Relaxed structures from a DFT study of the reaction Zn(C2H5)2* → Zn(C2H5)* + C2H5* on Mo(110) precovered with 10.7 F per nm²

They can include metastable forms and reference structures, such as a clean host or a free molecule. Learned potentials proposed many of the starting structures, and made any amorphous part.

A slab (F12Mo64), relaxed in rev-vdW-DF2 with the first 32 atoms held:
76
Lattice="10.9074 0 0 -3.6358 10.2836 0 0 0 25" pbc="T T F"
Mo 0 0 6
Mo 2.727 0 6
Mo 5.454 0 6
Mo 8.181 0 6
Mo -0.909 2.571 6
Mo 1.818 2.571 6
Mo 4.545 2.571 6
Mo 7.272 2.571 6
Mo -1.818 5.142 6
Mo 0.909 5.142 6
Mo 3.636 5.142 6
Mo 6.363 5.142 6
Mo -2.727 7.713 6
Mo 0 7.713 6
Mo 2.727 7.713 6
Mo 5.454 7.713 6
Mo 0.909 1.285 8.226
Mo 3.636 1.285 8.226
Mo 6.363 1.285 8.226
Mo 9.089 1.285 8.226
Mo 0 3.856 8.226
Mo 2.727 3.856 8.226
Mo 5.454 3.856 8.226
Mo 8.181 3.856 8.226
Mo -0.909 6.427 8.226
Mo 1.818 6.427 8.226
Mo 4.545 6.427 8.226
Mo 7.272 6.427 8.226
Mo -1.818 8.998 8.226
Mo 0.909 8.998 8.226
Mo 3.636 8.998 8.226
Mo 6.363 8.998 8.226
Mo 5.459 0.004 10.446
Mo 1.814 2.586 10.432
Mo 7.278 2.562 10.413
Mo 2.747 7.71 10.421
Mo 5.483 7.705 10.431
Mo 4.556 10.277 10.42
Mo 4.555 2.593 10.455
Mo 9.989 2.552 10.468
Mo -1.807 5.128 10.495
Mo 0.936 5.114 10.523
Mo 3.643 5.144 10.53
Mo 6.363 5.153 10.479
Mo -2.725 7.709 10.464
Mo 0.023 7.722 10.452
Mo -3.613 10.266 10.502
Mo -0.887 10.266 10.507
Mo 3.716 8.952 12.526
Mo 6.433 1.16 12.609
Mo 0.924 1.302 12.582
Mo 3.545 1.31 12.601
Mo 8.945 1.308 12.636
Mo 5.558 3.712 12.58
Mo 8.153 3.849 12.642
Mo -0.972 6.408 12.579
Mo 1.815 6.512 12.638
Mo 6.381 8.99 12.622
Mo 0.166 3.687 12.735
Mo 7.208 6.369 12.695
Mo 4.561 6.549 12.717
Mo -1.662 8.861 12.704
Mo 1.093 8.899 12.708
Mo 2.811 3.687 12.81
F 10.285 0.43 14.022
F 2.116 0.455 14.084
F 4.894 0.622 14.074
F 9.425 3.004 14.119
F 8.528 5.532 14.116
F 3.111 5.746 14.086
F 0.36 5.771 14.054
F 7.667 8.251 14.128
F 4.398 3.584 14.292
F 5.839 6.253 14.319
F -0.237 8.505 14.28
F 1.475 3.491 14.408
